Relaxed structures: R-3c Fe2O3(0001) on Fm-3m K2S(111)

1 cell of Fe2O3(0001) on 1 of K2S(111), with [2-1-10] along [10-1]; the film is strained by +4.3% and +4.3% in the plane and −2.4% along its normal. The learned potential PET-MAD placed the film on the substrate, for up to three pairs of terminations. DFT then relaxed up to 6 Å on each side of the interface, with the rest of the substrate held and the rest of the film rigid, and the same atoms of each slab alone.

The interface (20 Fe, 10 K, 30 O and 5 S atoms), relaxed in r2SCAN+rVV10:
65
Lattice="5.2082 0 0 -2.6041 4.5104 0 0 0 53.76" pbc="T T F"
K 2.608 1.509 6.653
S 0.006 3.012 7.704
K 0.011 0.009 8.785
K -0.004 3.005 10.905
S 0 0 11.947
K 2.604 1.503 13.01
K 0 0 15.136
S 2.604 1.503 16.2
K 0 3.007 17.263
K 2.604 1.503 19.389
S 0 3.007 20.452
K 0.001 0.002 21.357
K 0.007 3.015 23.709
S 0.008 0.01 24.382
K 2.614 1.515 25.279
Fe 0.011 0.013 26.755
O 3.432 0.057 27.24
O 0.941 1.54 27.238
O 3.471 2.955 27.239
Fe 0.011 3.021 28.07
Fe 2.615 1.518 28.566
O -0.81 1.634 29.441
O 1.624 3.005 29.441
O -0.783 4.426 29.439
Fe 0.011 0.015 30.218
Fe 0.011 3.022 30.882
O 0.777 1.381 31.647
O -1.793 3.18 31.645
O 1.047 4.505 31.645
Fe 2.615 1.519 32.419
Fe 0.011 0.015 33.087
O 1.849 0.153 33.862
O 4.182 1.538 33.862
O 1.813 2.865 33.862
Fe 0.01 3.022 34.651
Fe 2.615 1.518 35.309
O 0.811 1.676 36.099
O -1.557 3.002 36.099
O 0.777 4.388 36.102
Fe 0.011 0.016 36.873
Fe 0.011 3.022 37.542
O 1.577 0.034 38.316
O 4.417 1.362 38.316
O 1.849 3.16 38.317
Fe 2.614 1.519 39.106
Fe 0.01 0.015 39.764
O 3.416 0.173 40.554
O 1.047 1.498 40.554
O 3.381 2.885 40.556
Fe 0.011 3.023 41.328
Fe 2.615 1.518 41.996
O -0.756 1.657 42.771
O 1.577 3.041 42.771
O -0.791 4.369 42.771
Fe 0.009 0.015 43.567
Fe 0.01 3.021 44.128
O 3.612 0.014 44.968
O 0.814 1.409 44.968
O -1.787 3.132 44.97
Fe 2.615 1.518 45.95
Fe 0.012 0.016 46.323
O 1.762 0.103 47.121
O 4.268 1.489 47.122
O 1.815 2.966 47.121
Fe 0.01 3.023 47.162

The strained slab of R-3c Fe2O3(0001) alone (20 Fe and 30 O atoms), relaxed in r2SCAN+rVV10:
50
Lattice="5.2082 0 0 -2.6041 4.5104 0 0 0 33.6" pbc="T T F"
Fe 0.012 0.017 6.832
O 3.415 0.075 6.845
O 0.966 1.551 6.845
O 3.467 2.934 6.845
Fe 0.012 3.023 7.619
Fe 2.616 1.52 8.057
O -0.791 1.606 9.006
O 1.64 3.035 9.007
O -0.815 4.428 9.006
Fe 0.011 0.016 9.857
Fe 0.011 3.023 10.443
O 0.777 1.383 11.237
O -1.792 3.181 11.235
O 1.048 4.506 11.235
Fe 2.616 1.52 12.009
Fe 0.011 0.016 12.677
O 1.849 0.154 13.452
O 4.182 1.539 13.452
O 1.813 2.866 13.452
Fe 0.01 3.024 14.242
Fe 2.615 1.519 14.899
O 0.812 1.677 15.69
O -1.556 3.003 15.69
O 0.777 4.389 15.692
Fe 0.012 0.017 16.464
Fe 0.011 3.023 17.132
O 1.578 0.035 17.907
O 4.418 1.363 17.906
O 1.849 3.161 17.907
Fe 2.614 1.52 18.696
Fe 0.011 0.016 19.354
O 3.416 0.174 20.144
O 1.048 1.499 20.144
O 3.381 2.886 20.146
Fe 0.012 3.024 20.918
Fe 2.615 1.519 21.587
O -0.755 1.658 22.361
O 1.578 3.042 22.361
O -0.79 4.37 22.361
Fe 0.01 0.016 23.157
Fe 0.011 3.022 23.718
O 3.612 0.015 24.558
O 0.814 1.41 24.559
O -1.786 3.133 24.56
Fe 2.615 1.52 25.54
Fe 0.012 0.017 25.913
O 1.763 0.104 26.712
O 4.269 1.49 26.712
O 1.815 2.967 26.711
Fe 0.011 3.024 26.752
